Relaxed point defects in Zr2Cu2Zn15 (R-3m)

Each is one defect in a periodic cell, named by the atoms that it adds and removes. Nearby atoms may have rearranged, and its site needn't be the most stable one. Unless it was free, the lattice is the bulk crystal's, which may come from another functional.

One Zn vacancy (Cu8Zn59Zr8), relaxed in r2SCAN:
75
Lattice="0 9.9675 4.2434 8.6321 -4.9838 4.2434 8.6321 4.9838 -4.2434" pbc="T T T"
Cu 8.625 4.987 -2.952
Zn 8.632 2.492 -2.122
Zn 10.763 6.216 -2.095
Zn 6.429 3.706 -1.91
Zn 10.842 3.714 -1.912
Zn 8.598 7.594 -1.93
Zr 12.948 2.454 -0.058
Zn 2.55 0 0
Zn 6.082 0 0
Zn 11.152 0 0
Zn 14.744 0 0
Zn 1.268 2.202 0.012
Zn 7.365 2.202 0.012
Zn 9.912 2.219 0.006
Zn 15.984 2.219 0.006
Zr 4.316 2.474 -0.004
Zr 8.668 4.98 0.004
Zn 3.036 5.259 0.003
Zn 5.596 5.259 0.003
Zn 6.856 7.486 -0.011
Zn 10.408 7.465 0.011
Zr 8.596 9.971 -0.004
Zn 11.732 5.26 0.076
Zn 14.164 5.26 0.076
Cu 8.639 0.003 1.291
Cu 4.316 7.492 1.284
Cu 12.948 7.503 1.28
Zn 12.948 -0.074 1.913
Zn 4.316 -0.039 1.943
Zn 2.111 3.758 1.924
Zn 6.521 3.758 1.924
Zn 10.922 3.767 1.916
Zn 14.974 3.767 1.916
Zn 8.666 7.358 1.93
Zn 6.423 11.237 1.912
Zn 10.835 11.245 1.91
Zn 8.632 -2.492 2.122
Zn 6.501 1.232 2.148
Zn 10.793 1.249 2.123
Zn 15.104 1.249 2.123
Zn 4.316 4.984 2.122
Zn 6.501 8.736 2.095
Zn 10.793 8.718 2.12
Zn 15.104 8.718 2.12
Zn 6.423 -1.27 2.331
Zn 10.835 -1.277 2.334
Zn 8.666 2.61 2.313
Zn 2.111 6.209 2.319
Zn 6.521 6.209 2.319
Zn 10.922 6.201 2.327
Zn 14.974 6.201 2.327
Zn 4.316 10.006 2.3
Zn 12.948 10.041 2.331
Cu 4.316 2.476 2.959
Cu 12.948 2.464 2.963
Cu 8.639 9.965 2.952
Zr 8.596 -0.003 4.248
Zn 10.408 2.502 4.233
Zn 3.036 4.708 4.24
Zn 5.596 4.708 4.24
Zn 11.732 4.707 4.167
Zn 14.164 4.707 4.167
Zr 8.668 4.987 4.239
Zr 4.316 7.494 4.248
Zn 9.912 7.749 4.238
Zn 15.984 7.749 4.238
Zn 1.268 7.766 4.232
Zn 7.365 7.766 4.232
Zn 6.856 2.481 4.254
Zr 12.948 7.514 4.301
Zn 8.598 2.374 6.174
Zn 6.429 6.261 6.153
Zn 10.842 6.253 6.156
Zn 10.763 3.752 6.338
Cu 8.625 4.981 7.195

One interstitial H atom (Cu4HZn30Zr4), relaxed in r2SCAN with the lattice free:
39
Lattice="-8.6602 0.0064 -0.0103 12.9848 7.4969 0.0209 -21.6516 -12.501 -8.4854" pbc="T T T"
Zn -22.907 -10.296 -8.455
Zn -20.358 -10.318 -8.459
Zr -25.961 -10.029 -8.471
Zn -18.588 -7.236 -8.453
Zn -16.035 -7.238 -8.451
Zr -21.645 -7.508 -8.355
Zn -14.757 -5.023 -8.445
Zn -11.195 -5.023 -8.441
Cu -17.295 -5.026 -7.166
Zn -23.813 -8.759 -6.553
Zn -19.442 -8.772 -6.56
Zn -12.975 -5.075 -6.53
H -21.281 -8.118 -6.337
Zn -17.3 -7.489 -6.324
Zn -15.137 -3.774 -6.328
Zn -10.837 -3.758 -6.333
Zn -15.09 -6.296 -6.126
Zn -19.466 -6.25 -6.124
Zn -8.655 -2.543 -6.096
Cu -12.973 -2.53 -5.489
Zr -8.649 -0.004 -4.3
Zr -17.292 -5.024 -4.206
Zn -14.244 -4.727 -4.211
Zn -11.687 -4.728 -4.205
Zn -10.413 -2.516 -4.204
Zn -6.858 -2.524 -4.198
Zn -5.603 -0.305 -4.201
Zn -3.041 -0.314 -4.194
Cu -12.97 -2.517 -2.905
Zn -8.642 -2.58 -2.298
Zn -6.431 1.263 -2.291
Zn -2.199 1.261 -2.287
Zn -10.807 -1.265 -2.096
Zn -6.477 -1.268 -2.089
Zn 0.016 2.481 -2.082
Zn -4.314 0.04 -1.884
Zn -2.2 3.706 -1.879
Zn 2.234 3.699 -1.873
Cu -8.642 -0.018 -1.286
